Relaxed point defects in As9S11H8 (P1)

Each is one defect in a periodic cell, named by the atoms that it adds and removes. Nearby atoms may have rearranged, and its site needn't be the most stable one. Unless it was free, the lattice is the bulk crystal's, which may come from another functional.

One As vacancy (As35H32S44, net moment 1 μB), relaxed in r2SCAN+rVV10:
111
Lattice="-3.6678 -0.0593 8.8252 -16.8862 0.9792 8.5097 -1.162 -19.7993 0.7578" pbc="T T T"
As -0.652 -0.152 1.49
S -1.328 -6.729 1.602
H -2.098 -13.662 1.929
S -2.74 -0.012 2.242
S -3.596 -16.335 2.393
S -4.872 -6.687 2.603
H -5.027 -12.783 2.818
H -3.758 -14.016 3.613
S -4.699 -3.533 3.63
S -4.106 -12.725 3.809
S -7.401 -19.199 4.062
As -3.933 -17.796 4.052
As -6.805 -4.003 4.23
As -3.235 -8.81 4.679
As -8.19 -17.251 4.862
H -6.287 -12.867 4.917
S -7.598 -12.722 5.235
S -5.349 -9.272 5.252
As -8.454 -1.153 5.372
As -9.785 -5.797 5.452
H -5.482 -15.397 5.646
As -3.102 -6.388 5.613
S -10.787 -14.958 6.12
H -7.32 -11.833 6.206
S -8.868 -9.27 6.198
As -6.021 -1.218 6.25
S -4.29 -15.335 6.271
S -11.829 -5.672 6.366
S -5.168 -6.199 6.459
S -10.263 -18.974 7.009
H -11.121 -15.958 6.958
S -9.45 -2.364 6.976
H -4.586 -16.385 7.061
H -7.793 -14.458 7.073
As -5.524 -8.276 7.243
As -12.088 -7.755 7.179
H -9.702 -12.104 7.326
H -4.689 -11.75 7.416
S -8.741 -6.213 7.4
H -14.221 -15.654 7.571
As -11.164 -11.926 7.707
H -7.535 -16.273 7.759
S -13.812 -18.574 7.908
S -12.998 -1.97 7.935
H -5.133 -11.696 8.014
As -9.666 -8.176 7.987
S -7.133 -19.049 8.112
S -14.708 -14.538 8.147
S -6.337 -2.45 8.098
S -8.021 -15.113 8.238
H -10.859 -10.584 8.371
As -15.002 -1.215 8.591
As -15.886 -18.495 8.763
H -4.946 -14.232 8.77
As -8.327 -1.697 8.798
S -14.407 -10.639 8.949
As -9.193 -18.981 8.992
H -11.041 -14.453 9.174
H -13.763 -9.529 9.351
As -17.241 -3.839 9.42
S -7.729 -10.601 9.528
As -10.611 -4.309 9.604
As -10.789 -13.103 9.821
H -7.132 -9.436 9.835
As -17.672 -13.2 9.886
H -13.86 -11.372 9.943
As -10.925 0.424 10.121
H -6.813 -11.303 10.228
As -11.99 -16.864 10.251
As -18.305 -15.59 10.276
H -12.235 -12.989 10.261
S -11.591 -6.212 10.3
As -14.843 -4.219 10.328
H -16.4 -10.051 10.454
As -8.22 -4.712 10.517
H -9.959 -10.179 10.914
S -17.572 -9.567 10.929
S -12.999 0.337 10.949
S -14.029 -16.236 10.959
S -18.059 -2.615 11.113
S -11.238 -9.853 11.212
S -15.146 -6.264 11.219
S -11.423 -3.066 11.286
H -15.42 -12.729 11.56
H -17.626 -10.451 11.952
S -10.935 -16.059 12.061
H -13.804 -13.673 12.057
As -17.202 -6.089 12.094
H -11.305 -10.739 12.231
S -17.434 -15.364 12.342
As -10.602 -6.54 12.297
S -15 -3.112 12.272
S -14.374 -12.494 12.381
S -17.706 -18.817 12.763
As -14.288 -17.491 12.801
As -17.097 -3.614 12.876
As -13.571 -8.279 13.347
As -18.482 -16.867 13.616
H -16.586 -12.627 13.878
S -17.876 -12.243 13.95
S -15.641 -8.82 14.016
As -18.743 -0.771 13.982
H -15.652 -15.046 14.327
H -17.59 -11.3 14.868
S -19.206 -8.921 14.914
As -16.326 -0.822 14.903
S -20.587 -18.59 15.59
S -19.76 -1.97 15.586
H -18.205 -13.86 15.845
S -19.032 -5.864 16.108
As -20.037 -7.795 16.667
